Relaxed point defects in InTa7O19 (P-6c2)

Each is one defect in a periodic cell, named by the atoms that it adds and removes. Nearby atoms may have rearranged, and its site needn't be the most stable one. Unless it was free, the lattice is the bulk crystal's, which may come from another functional.

In in place of one Ta atom (In7O114Ta41, charge -2), loosely relaxed in r2SCAN:
162
Lattice="9.2849 5.3606 0 0 10.7213 0 0 0 20.0114" pbc="T T T"
In 0 0.005 0.001
Ta 6.19 3.574 0.012
In 3.09 5.357 0
In 9.284 8.935 -0.001
In 6.196 10.718 0
O 1.876 3.901 1.109
O 5.069 4.84 1.118
O 8.631 7.147 1.11
O 2.595 7.342 1.118
O 4.725 9.294 1.116
O 1.965 10.164 1.117
O 8.062 10.394 1.111
O 5.654 12.694 1.116
O 7.845 14.633 1.116
O 3.109 5.373 2.823
O 0.004 10.7 2.819
O 6.169 10.727 2.82
O 1.568 1.778 3.039
Ta 1.989 3.712 3.04
O 0.774 5.828 3.036
Ta 8.406 7.146 3.041
O 6.934 8.461 3.041
Ta 8.177 10.6 3.042
O 3.867 3.098 3.103
Ta 5.072 5.22 3.135
O 6.948 5.807 3.104
Ta 2.241 7.146 3.118
O 4.671 7.155 3.061
O 0.755 8.444 3.058
O 9.283 8.933 3.11
Ta 5.071 9.094 3.118
Ta 1.975 10.578 3.118
O 3.85 11.188 3.056
Ta 5.332 12.507 3.136
O 7.747 12.524 3.103
Ta 8.169 14.451 3.135
O 6.188 3.572 3.258
O 3.093 8.933 3.281
O 1.985 4.005 4.99
O 4.821 5.1 5.029
O 2.464 6.986 5.015
O 8.664 6.996 4.99
O 5.093 9.366 5.016
O 7.921 10.441 4.991
O 1.725 10.453 5.016
O 5.553 12.342 5.028
O 8.196 14.72 5.029
O 6.189 3.573 6.797
O 3.093 8.933 6.789
O 9.284 8.933 6.8
O 1.565 1.792 6.934
Ta 1.979 3.74 6.851
Ta 5.075 5.224 6.909
O 0.763 5.818 6.934
Ta 2.229 7.142 6.891
Ta 8.437 7.14 6.85
O 6.951 8.461 6.935
Ta 5.082 9.085 6.891
Ta 1.979 10.589 6.893
Ta 8.158 10.574 6.854
Ta 5.328 12.507 6.907
Ta 8.172 14.446 6.907
O 3.854 3.103 6.964
O 6.958 5.819 6.963
O 4.663 7.15 6.969
O 0.756 8.457 6.971
O 3.859 11.184 6.969
O 7.751 12.509 6.961
O 3.093 5.362 7.28
O 0.002 10.721 7.279
O 6.188 10.719 7.281
O 1.657 3.912 8.901
O 5.068 4.844 8.919
O 2.546 7.33 8.909
O 8.75 7.331 8.901
O 4.758 9.262 8.909
O 1.98 10.213 8.908
O 8.164 10.201 8.9
O 5.652 12.689 8.919
O 7.85 14.633 8.92
In -0.001 0.038 10.006
Ta 0.001 3.574 10.006
Ta 6.19 3.574 10.017
In 3.062 5.342 10.006
Ta 3.095 8.934 9.995
In 6.222 10.703 10.006
O 0.536 1.968 11.108
O 4.524 3.9 11.102
O 1.122 4.84 11.108
O 7.305 4.852 11.101
O 3.633 7.327 11.091
O 1.433 9.272 11.091
O 7.626 9.273 11.109
O 4.217 10.203 11.091
O 6.739 12.69 11.101
O 3.096 5.359 12.733
O 9.282 5.362 12.732
O 6.191 10.724 12.731
O 5.434 5.837 13.04
O 1.532 7.146 13.047
O 5.421 8.478 13.05
O 2.334 11.192 13.046
O 4.62 12.508 13.041
O 8.518 13.832 13.042
O 2.324 3.112 13.077
Ta 4.199 3.712 13.118
Ta 7.311 5.219 13.12
Ta 3.957 7.142 13.103
O 7.72 7.151 13.076
Ta 1.109 9.074 13.102
Ta 4.213 10.574 13.104
O 8.528 11.192 13.076
Ta 7.055 12.499 13.119
Ta 0.847 1.776 13.159
O 0 3.576 13.206
O 6.19 3.576 13.221
Ta 1.131 5.203 13.161
O 3.095 8.936 13.211
Ta 7.302 9.09 13.157
O 0.619 1.643 15.02
O 4.189 3.998 14.995
O 1.366 5.079 15.021
O 7.561 5.094 14.995
O 3.73 6.986 14.981
O 1.089 9.356 14.981
O 7.3 9.361 15.02
O 4.467 10.462 14.982
O 6.815 12.35 14.995
O 6.189 3.576 16.73
O 3.095 8.936 16.753
O -0.001 3.576 16.903
Ta 4.207 3.721 16.893
Ta 7.313 5.205 16.892
Ta 3.951 7.142 16.876
O 1.536 7.161 16.907
O 5.406 8.474 16.906
Ta 1.111 9.079 16.876
Ta 4.216 10.569 16.875
O 2.346 11.184 16.908
Ta 7.042 12.503 16.892
Ta 0.876 1.781 16.971
O 2.338 3.116 16.975
Ta 1.11 5.228 16.971
O 5.444 5.845 16.952
O 7.717 7.136 16.975
Ta 7.289 9.06 16.969
O 8.52 11.207 16.971
O 4.612 12.514 16.955
O 8.517 13.823 16.95
O 3.114 5.368 17.187
O 6.175 10.736 17.189
O 9.281 16.063 17.184
O 0.652 1.783 18.902
O 4.56 3.939 18.893
O 7.318 4.803 18.893
O 1.222 5.035 18.903
O 3.63 7.332 18.894
O 1.438 9.272 18.892
O 7.408 9.264 18.9
O 4.214 10.199 18.894
O 6.693 12.704 18.894
Ta 3.095 8.934 19.997

Ta in place of one O atom (In6O113Ta43, charge -1), loosely relaxed in r2SCAN:
162
Lattice="9.2848 5.3606 0 0 10.7211 0 0 0 20.0108" pbc="T T T"
O 8.605 7.203 1.055
O 4.764 9.377 1.118
O 8.081 10.223 1.063
O 1.93 10.319 1.103
O 5.7 12.662 1.123
O 7.978 14.569 1.111
O 1.325 3.741 1.184
O 5.34 4.735 1.175
O 2.599 7.614 1.182
O 3.149 5.417 2.674
O 0.017 10.662 2.843
O 6.138 10.746 2.859
Ta 1.93 3.812 2.991
O 0.816 5.67 3.005
Ta 8.502 7.144 3.019
O 4.769 7.178 3.013
O 7.097 8.576 3.009
Ta 8.148 10.518 3.006
O 3.761 11.32 3.034
O 1.375 1.86 3.067
O 3.826 3.159 3.059
Ta 5.132 5.224 3.088
O 6.995 5.852 3.149
Ta 2.266 7.169 3.085
O 0.767 8.374 3.084
Ta 5.101 9.081 3.099
Ta 1.98 10.605 3.108
Ta 5.288 12.543 3.111
O 7.822 12.456 3.103
Ta 8.19 14.39 3.116
O 3.126 8.981 3.326
O 6.221 14.271 3.323
O 2.007 3.984 5.02
O 4.846 5.12 4.996
O 2.474 6.952 4.979
O 5.17 9.349 4.992
O 1.699 10.517 5.007
O 7.942 10.458 5.038
O 5.509 12.344 5.01
O 8.237 14.68 5.026
Ta 0.01 3.582 5.063
O 8.625 7.021 5.056
O 3.097 8.934 6.692
O 6.19 14.293 6.776
Ta 5.087 5.231 6.871
O 0.786 5.768 6.928
Ta 2.236 7.148 6.861
O 4.717 7.167 6.943
Ta 5.077 9.084 6.877
Ta 1.98 10.585 6.881
Ta 5.309 12.516 6.884
Ta 8.175 14.432 6.89
O 1.507 1.802 6.956
O 3.846 3.099 6.979
Ta 2 3.763 7.039
O 6.965 5.818 6.984
O 0.756 8.411 6.966
O 6.99 8.509 6.969
O 3.824 11.207 6.963
O 7.757 12.507 6.992
Ta 8.438 7.109 7.065
Ta 8.127 10.588 7.056
O 3.128 5.395 7.23
O 9.282 8.937 7.3
O 0.016 10.677 7.283
O 6.143 10.731 7.26
O 5.08 4.867 8.903
O 2.582 7.336 8.87
O 4.739 9.259 8.883
O 1.988 10.179 8.889
O 5.611 12.699 8.908
O 7.855 14.602 8.922
O 1.832 3.963 9.032
O 8.05 10.343 9.043
O 8.695 7.16 9.054
Ta 0.009 3.575 10.034
Ta 6.181 3.58 9.983
Ta 3.095 8.925 9.975
In 3.169 5.38 10.067
In 6.13 10.784 10.056
In 9.263 15.995 10.064
O 0.619 2.078 11.133
O 4.555 3.912 11.12
O 1.008 4.839 11.141
O 7.276 4.828 11.114
O 3.639 7.325 11.09
O 1.425 9.234 11.082
O 7.692 9.151 11.122
O 4.192 10.215 11.07
O 6.718 12.728 11.102
O 0.005 10.722 12.644
O 6.189 10.711 12.612
O 3.086 5.362 12.668
O 7.73 7.141 13.047
O 5.416 8.463 13.03
O 2.345 11.204 13.03
O 8.513 11.167 13.045
O 4.633 12.517 13.03
O 8.51 13.826 13.031
Ta 0.863 1.784 13.119
O 2.32 3.135 13.081
Ta 4.212 3.73 13.134
Ta 1.116 5.194 13.139
Ta 7.313 5.208 13.117
O 5.425 5.82 13.059
O 1.523 7.14 13.06
Ta 3.948 7.139 13.127
Ta 1.101 9.064 13.109
Ta 7.3 9.07 13.104
Ta 4.214 10.581 13.101
Ta 7.043 12.492 13.11
O 3.09 8.939 13.22
O 6.194 14.293 13.3
O 9.279 8.927 13.352
O 0.649 1.547 14.99
O 4.15 4.036 15.002
O 1.415 5.124 15.011
O 7.618 5.128 14.986
O 3.707 6.955 14.992
O 1.046 9.365 14.975
O 7.194 9.375 14.971
O 4.505 10.495 14.958
O 6.829 12.266 14.97
O 9.256 8.896 16.628
O 3.073 8.97 16.633
O 6.228 14.288 16.623
Ta 0.875 1.778 16.871
Ta 4.238 3.741 16.909
Ta 1.12 5.17 16.901
Ta 7.302 5.212 16.878
O 7.657 7.138 16.934
Ta 3.913 7.155 16.905
O 5.389 8.477 16.883
Ta 1.103 9.061 16.879
Ta 7.277 9.065 16.852
Ta 4.217 10.583 16.866
O 2.367 11.244 16.939
O 8.526 11.16 16.899
O 4.648 12.522 16.888
Ta 7.054 12.488 16.874
O 8.543 13.784 16.929
O 2.318 3.152 16.956
O 5.393 5.796 16.952
O 1.563 7.132 16.967
O 0.002 10.716 17.184
O 6.186 10.714 17.212
O 3.089 5.36 17.367
O 4.777 3.775 18.821
O 0.862 4.678 18.818
O 3.642 7.609 18.821
O 0.472 1.918 18.865
O 7.38 4.794 18.868
O 7.471 9.203 18.887
O 1.431 9.331 18.87
O 4.229 10.328 18.881
O 6.815 12.609 18.884
Ta 9.15 8.865 19.919
In 6.155 10.75 19.946
In 3.136 5.391 19.982
Ta 3.1 9.035 19.997
Ta 6.271 14.252 20.006
In 9.279 16.037 19.987

Ta in place of one O atom (In6O113Ta43, charge -3), loosely relaxed in r2SCAN:
162
Lattice="9.2848 5.3606 0 0 10.7211 0 0 0 20.0108" pbc="T T T"
Ta 6.286 14.236 0.006
O 8.571 7.18 0.999
O 8.098 10.23 1.034
O 1.332 3.707 1.131
O 4.786 9.367 1.124
O 1.929 10.335 1.072
O 5.692 12.65 1.144
O 8.003 14.535 1.097
O 5.365 4.714 1.194
O 2.617 7.637 1.185
O 3.188 5.384 2.656
O 9.258 16.014 2.798
Ta 1.924 3.793 2.935
O 6.181 10.78 2.894
O 1.37 1.819 3.015
O 0.874 5.673 2.967
Ta 8.505 7.145 2.964
O 4.69 7.184 3.032
O 7.092 8.58 2.973
Ta 8.192 10.504 2.972
O 3.767 11.231 3.013
O 3.796 3.102 3.057
Ta 5.174 5.225 3.105
Ta 2.368 7.147 3.098
O 0.891 8.49 3.073
Ta 5.119 9.125 3.112
Ta 1.928 10.526 3.109
O 8.001 12.448 3.122
Ta 5.209 12.531 3.122
Ta 8.226 14.318 3.104
O 6.947 5.915 3.158
O 6.247 14.231 3.312
O 3.162 8.977 3.383
Ta 0.007 3.574 4.909
O 2.019 3.97 4.97
O 4.822 5.066 4.993
O 2.474 6.931 4.989
O 8.565 7.036 5.011
O 5.247 9.305 5.005
O 1.677 10.588 4.993
O 5.431 12.325 5.015
O 8.283 14.677 4.995
O 7.987 10.471 5.06
O 3.148 8.998 6.586
O 6.207 14.199 6.674
O 1.431 1.829 6.874
Ta 5.036 5.116 6.891
O 6.969 5.696 6.908
O 0.846 5.782 6.934
O 4.573 7.099 6.931
Ta 2.321 7.19 6.889
O 0.843 8.554 6.894
Ta 5.107 9.025 6.901
Ta 1.935 10.557 6.885
Ta 5.201 12.497 6.905
Ta 8.16 14.514 6.872
O 3.83 3.187 6.977
Ta 1.89 3.78 6.994
Ta 8.389 7.105 7.018
O 6.844 8.272 7.027
O 3.733 11.294 7.018
O 9.138 8.97 7.062
O 6.181 10.727 7.114
Ta 8.171 10.751 7.052
O 7.94 12.577 7.066
O 9.278 5.359 7.274
O 3.087 5.368 7.373
O 5.323 4.697 8.817
O 2.572 7.653 8.798
O 1.482 3.718 8.925
O 4.764 9.35 8.859
O 1.938 10.354 8.918
O 5.683 12.638 8.869
O 7.98 14.583 8.928
O 8.599 7.159 8.998
O 8.06 10.301 8.972
In 3.124 5.373 10.023
Ta 3.085 9.06 10.001
Ta 6.287 14.242 9.995
In 9.275 16.037 10.039
Ta 9.207 8.86 10.064
In 6.166 10.742 10.072
O 7.489 9.167 11.088
O 1.402 9.334 11.138
O 4.231 10.355 11.078
O 6.837 12.613 11.091
O 0.509 1.94 11.158
O 4.796 3.777 11.194
O 0.841 4.696 11.205
O 7.369 4.819 11.152
O 3.611 7.646 11.191
O 3.088 5.375 12.65
O 6.189 10.714 12.698
O 0.01 0.007 12.848
O 1.557 7.107 13.049
O 7.58 7.163 13.024
O 2.447 11.33 13.004
O 8.539 13.723 13.015
Ta 0.949 1.772 13.126
O 2.34 3.195 13.053
Ta 4.272 3.779 13.107
Ta 1.118 5.143 13.121
Ta 7.291 5.271 13.124
O 5.363 5.802 13.057
Ta 3.885 7.185 13.104
O 5.352 8.533 13.098
Ta 1.048 9.013 13.121
Ta 7.297 9.089 13.105
Ta 4.24 10.57 13.118
O 8.497 11.102 13.1
O 4.731 12.539 13.097
Ta 7.015 12.487 13.121
O 3.03 9.004 13.35
O 9.263 8.86 13.38
O 6.258 14.317 13.387
O 0.725 1.542 15.004
O 4.177 4.032 15.009
O 1.403 5.084 15.005
O 7.59 5.199 15.012
O 3.682 6.983 14.999
O 0.984 9.305 15.006
O 7.166 9.359 14.99
O 4.51 10.551 15
O 6.874 12.249 15.006
O 9.26 8.843 16.633
O 6.272 14.318 16.646
O 3.023 9.003 16.658
Ta 0.956 1.757 16.88
Ta 4.278 3.776 16.898
Ta 1.126 5.123 16.887
Ta 7.287 5.288 16.894
Ta 3.877 7.182 16.889
O 5.342 8.54 16.881
Ta 1.041 8.994 16.892
Ta 7.292 9.104 16.857
Ta 4.242 10.561 16.883
O 8.49 11.073 16.903
O 4.737 12.539 16.911
Ta 7.013 12.48 16.89
O 2.338 3.196 16.953
O 5.356 5.797 16.951
O 1.573 7.091 16.951
O 7.56 7.171 16.992
O 2.458 11.336 17.001
O 8.555 13.68 17.007
O 0.009 10.715 17.148
O 6.186 10.712 17.295
O 3.091 5.367 17.375
O 0.491 1.901 18.848
O 4.805 3.776 18.828
O 0.845 4.673 18.805
O 3.629 7.635 18.813
O 7.391 4.811 18.876
O 7.451 9.177 18.907
O 1.41 9.32 18.864
O 4.229 10.355 18.921
O 6.837 12.597 18.929
Ta 9.138 8.847 19.895
In 3.149 5.402 19.974
Ta 3.102 9.056 20
In 6.158 10.751 19.967
In 9.281 16.022 19.984
